Relaxed crystal structures

BiSc4Se3 (Pmmm), relaxed in r2SCAN:
{"group": "Pmmm", "cell": {"a": 3.952, "b": 5.63, "c": 7.944}, "sites": [["Bi", "1a", 0, 0, 0], ["Sc", "1e", 0, 0.5, 0], ["Sc", "1g", 0, 0.5, 0.5], ["Sc", "2s", 0.5, 0, 0.2731], ["Se", "1c", 0, 0, 0.5], ["Se", "2t", 0.5, 0.5, 0.2531]]}

Sc2InSe4 (C2/m), relaxed in r2SCAN:
{"group": "C2/m", "cell": {"a": 20.098, "b": 3.897, "c": 9.51, "beta": 105.02}, "sites": [["In", "2a", 0, 0, 0], ["In", "2d", 0, 0.5, 0.5], ["Sc", "4i", 0.2051, 0, 0.8429], ["Sc", "4i", 0.1551, 0, 0.4562], ["Se", "4i", 0.078, 0, 0.6558], ["Se", "4i", 0.2676, 0, 0.3505], ["Se", "4i", 0.3328, 0, 0.007], ["Se", "4i", 0.4171, 0, 0.6995]]}

Sc2InSe (P63/mmc), relaxed in r2SCAN:
{"group": "P6_3/mmc", "cell": {"a": 3.693, "c": 15.258}, "sites": [["Sc", "4f", "1/3", "2/3", 0.6057], ["In", "2c", "1/3", "2/3", 0.25], ["Se", "2a", 0, 0, 0]]}

Sc2InSe (P4/nmm), relaxed in r2SCAN:
{"group": "P4/nmm", "origin": 2, "cell": {"a": 3.932, "c": 11.561}, "sites": [["Se", "2c", 0.25, 0.25, 0.0983], ["Sc", "2c", 0.25, 0.25, 0.8518], ["Sc", "2c", 0.25, 0.25, 0.3245], ["In", "2c", 0.25, 0.25, 0.5843]]}

ScSbSe (P4/nmm), relaxed in r2SCAN:
{"group": "P4/nmm", "origin": 2, "cell": {"a": 3.853, "c": 9.842}, "sites": [["Sc", "2c", 0.25, 0.25, 0.1318], ["Sb", "2c", 0.25, 0.25, 0.4411], ["Se", "2c", 0.25, 0.25, 0.8551]]}

ScSbSe (P4/nmm), relaxed in r2SCAN:
{"group": "P4/nmm", "origin": 2, "cell": {"a": 4.047, "c": 8.448}, "sites": [["Sc", "2c", 0.25, 0.25, 0.2985], ["Sb", "2a", 0.75, 0.25, 0], ["Se", "2c", 0.25, 0.25, 0.6221]]}
